Relaxed surfaces of NaPd3TlHg4 (P6/mmm)

Miller indices refer to the conventional cell with roughly a = 5.6 Å, c = 7.5 Å. A slab's termination, or an adsorbate's site, needn't be the most stable one. Unless it was free, the lattice is the bulk crystal's, which may come from another functional.

A (0001) slab (16 Hg, 4 Na, 12 Pd and 4 Tl atoms), relaxed in r2SCAN:
36
Lattice="5.606 0 0 0 9.7098 0 0 0 29.6766" pbc="T T F"
Na 0 0 7.736
Hg 2.803 1.556 8.795
Hg 0 3.115 8.758
Hg 0 6.594 8.758
Hg 2.803 8.154 8.795
Tl 2.803 4.855 10.916
Pd 0 4.855 11.017
Pd 1.408 2.425 11.147
Pd 4.198 2.425 11.147
Pd 1.408 7.285 11.147
Pd 4.198 7.285 11.147
Tl 0 0 11.266
Pd 2.803 0 11.252
Hg 0 3.306 13.403
Hg 0 6.403 13.403
Hg 2.803 1.696 13.48
Hg 2.803 8.014 13.48
Na 2.803 4.855 14.755
Na 0 0 14.922
Hg 0 3.159 16.197
Hg 0 6.55 16.197
Hg 2.803 1.548 16.274
Hg 2.803 8.161 16.274
Pd 0 4.855 18.425
Tl 2.803 4.855 18.411
Pd 1.395 2.43 18.529
Pd 4.211 2.43 18.529
Pd 1.395 7.28 18.529
Pd 4.211 7.28 18.529
Pd 2.803 0 18.66
Tl 0 0 18.761
Hg 2.803 1.74 20.918
Hg 0 3.299 20.881
Hg 0 6.411 20.881
Hg 2.803 7.97 20.918
Na 2.803 4.855 21.94

A (0001) slab (8 Hg, 2 Na, 6 Pd and 2 Tl atoms), relaxed in r2SCAN with the first 5 atoms held:
18
Lattice="5.606 0 0 -2.803 4.8549 0 0 0 28.2699" pbc="T T F"
Hg 2.803 1.618 13.432
Hg 0 3.237 13.432
Na 0 0 14.838
Hg 2.803 1.618 16.245
Hg 0 3.237 16.245
Na 0 0 7.843
Hg 2.803 1.618 8.751
Hg 0 3.237 8.751
Pd 2.803 0 11.126
Pd -1.401 2.427 11.126
Pd 1.401 2.427 11.126
Tl 0 0 11.201
Pd 2.803 0 18.535
Pd -1.401 2.427 18.535
Pd 1.401 2.427 18.535
Tl 0 0 18.66
Hg 2.803 1.618 20.889
Hg 0 3.237 20.889

A (10-10) slab (24 Hg, 6 Na, 18 Pd and 6 Tl atoms), relaxed in r2SCAN:
54
Lattice="5.606 0 0 0 14.8566 0 0 0 29.3847" pbc="T T F"
Tl 0 3.812 7.343
Pd 2.803 3.817 7.45
Na 0 12.406 7.77
Hg 2.803 1.46 8.915
Hg 2.803 6.178 8.91
Hg 2.803 13.503 9.132
Hg 2.803 9.006 9.152
Pd 1.404 3.82 9.775
Pd 4.202 3.82 9.775
Pd 1.434 11.259 9.975
Pd 4.172 11.259 9.975
Hg 0 1.495 10.565
Hg 0 6.14 10.573
Hg 0 8.949 10.624
Hg 0 13.557 10.745
Pd 0 3.816 12.175
Tl 2.803 3.82 12.194
Na 2.803 0.121 12.332
Na 2.803 7.52 12.338
Pd 0 11.218 12.341
Tl 2.803 11.226 12.406
Hg 0 1.492 13.815
Hg 0 6.119 13.822
Hg 0 8.919 13.926
Hg 0 13.543 13.929
Pd 1.411 3.801 14.596
Pd 4.195 3.801 14.596
Pd 1.392 11.23 14.789
Pd 4.214 11.23 14.789
Hg 2.803 1.491 15.459
Hg 2.803 6.114 15.455
Hg 2.803 8.92 15.57
Hg 2.803 13.547 15.563
Na 0 0.091 17.047
Tl 0 3.797 16.979
Pd 2.803 3.79 17.044
Na 0 7.55 17.053
Tl 0 11.248 17.191
Pd 2.803 11.244 17.21
Hg 2.803 6.129 18.64
Hg 2.803 1.521 18.761
Hg 2.803 8.923 18.819
Hg 2.803 13.568 18.812
Pd 1.369 3.831 19.41
Pd 4.237 3.831 19.41
Pd 1.399 11.249 19.61
Pd 4.207 11.249 19.61
Hg 0 1.577 20.233
Hg 0 6.075 20.253
Hg 0 8.888 20.47
Hg 0 13.606 20.475
Na 2.803 4.977 21.614
Pd 0 11.246 21.935
Tl 2.803 11.24 22.041

A (10-13) slab (20 Hg, 5 Na, 15 Pd and 5 Tl atoms), relaxed in r2SCAN with the first 20 atoms held:
45
Lattice="5.606 0 0 2.803 16.3497 0 0 0 27.7543" pbc="T T F"
Hg 2.803 1.294 11.521
Hg 5.606 6.897 11.822
Na 5.606 3.375 12.039
Pd 4.204 11.55 12.039
Pd 7.007 11.55 12.039
Hg 2.803 16.202 12.256
Hg 2.803 5.456 12.557
Tl 2.803 9.387 13.142
Pd 5.606 9.387 13.142
Hg 2.803 13.319 13.727
Hg 2.803 2.572 14.027
Pd 1.401 7.225 14.245
Pd 4.204 7.225 14.245
Na 5.606 15.4 14.245
Hg 5.606 11.877 14.462
Hg 5.606 1.131 14.763
Pd 2.803 5.062 15.348
Tl 5.606 5.062 15.348
Hg 5.606 8.994 15.933
Hg 2.803 14.597 16.233
Hg 5.606 15.293 7.482
Na 5.606 12.036 7.966
Hg 2.803 13.969 8.133
Tl 5.606 1.611 8.586
Pd 2.803 1.634 8.77
Hg 2.803 11.121 9.58
Hg 2.803 4.087 9.916
Pd 4.2 15.856 9.859
Pd 7.012 15.856 9.859
Na 2.803 7.616 10.057
Hg 5.606 9.724 10.299
Pd 2.803 13.709 10.954
Tl 5.606 13.714 11.009
Pd 1.4 2.89 16.439
Pd 4.206 2.89 16.439
Na 2.803 11.131 16.593
Hg 2.803 7.643 16.694
Hg 5.606 13.071 17.079
Pd 5.606 0.742 17.576
Tl 2.803 0.83 17.722
Hg 2.803 4.73 18.156
Pd 4.226 14.93 18.524
Pd 6.986 14.93 18.524
Hg 5.606 3.284 18.888
Hg 5.606 0.135 20.362

A (10-12) slab (16 Hg, 4 Na, 12 Pd and 4 Tl atoms), relaxed in r2SCAN with the first 16 atoms held:
36
Lattice="5.606 0 0 0 12.2254 0 0 0 27.3351" pbc="T T F"
Na 0 4.514 11.209
Pd 0 10.626 11.209
Tl 2.803 10.626 11.209
Hg 2.803 6.654 11.343
Hg 0 1.088 12.059
Pd 1.401 8.698 12.684
Pd 4.204 8.698 12.684
Hg 2.803 4.083 13.31
Hg 0 10.743 14.025
Na 2.803 0.658 14.159
Tl 0 6.77 14.159
Pd 2.803 6.77 14.159
Hg 0 2.798 14.293
Hg 2.803 9.458 15.009
Pd 1.401 4.842 15.634
Pd 4.204 4.842 15.634
Hg 2.803 11.518 7.545
Tl 0 2.159 8.113
Pd 2.803 2.21 8.305
Na 2.803 8.255 8.44
Hg 0 10.363 8.398
Hg 2.803 4.82 9.01
Pd 1.394 0.332 9.758
Pd 4.212 0.332 9.758
Hg 0 7.832 10.337
Hg 2.803 2.385 11.093
Hg 0 0.287 16.141
Hg 2.803 7.012 17.021
Pd 0 2.992 17.164
Tl 2.803 3.075 17.277
Na 0 9.224 17.303
Hg 2.803 11.084 17.356
Hg 0 5.857 17.864
Pd 1.414 0.963 18.37
Pd 4.192 0.963 18.37
Hg 0 2.759 19.987
